Relaxed crystal structures

Ti6MoIr (Pm-3), relaxed in r2SCAN:
{"group": "Pm-3", "cell": {"a": 5.041}, "sites": [["Ir", "1a", 0, 0, 0], ["Mo", "1b", 0.5, 0.5, 0.5], ["Ti", "6f", 0.2465, 0, 0.5]]}

Ti6MoIr (I4/mmm), relaxed in r2SCAN:
{"group": "I4/mmm", "cell": {"a": 6.33, "c": 6.378}, "sites": [["Ir", "2a", 0, 0, 0], ["Mo", "2b", 0, 0, 0.5], ["Ti", "4c", 0, 0.5, 0], ["Ti", "8f", 0.25, 0.25, 0.25]]}

Ti6MoIr (Pmmn), relaxed in r2SCAN:
{"group": "Pmmn", "origin": 1, "cell": {"a": 4.5, "b": 9.089, "c": 6.321}, "sites": [["Ir", "2a", 0, 0, 0.1258], ["Mo", "2a", 0, 0, 0.6256], ["Ti", "2b", 0, 0.5, 0.127], ["Ti", "2b", 0, 0.5, 0.6233], ["Ti", "4e", 0, 0.229, 0.3739], ["Ti", "4e", 0, 0.2266, 0.8762]]}

Ti8MoIr (P4/n), relaxed in r2SCAN:
{"group": "P4/n", "origin": 2, "cell": {"a": 7.241, "c": 6.26}, "sites": [["Ir", "2c", 0.25, 0.25, 0.1257], ["Mo", "2c", 0.25, 0.25, 0.6265], ["Ti", "8g", 0.5317, 0.3406, 0.375], ["Ti", "8g", 0.5325, 0.3392, 0.8754]]}

Ti8MoIr (P4/m), relaxed in r2SCAN:
{"group": "P4/m", "cell": {"a": 7.213, "c": 3.154}, "sites": [["Ir", "1a", 0, 0, 0], ["Mo", "1d", 0.5, 0.5, 0.5], ["Ti", "4k", 0.2842, 0.0902, 0.5], ["Ti", "4j", 0.7813, 0.5904, 0]]}
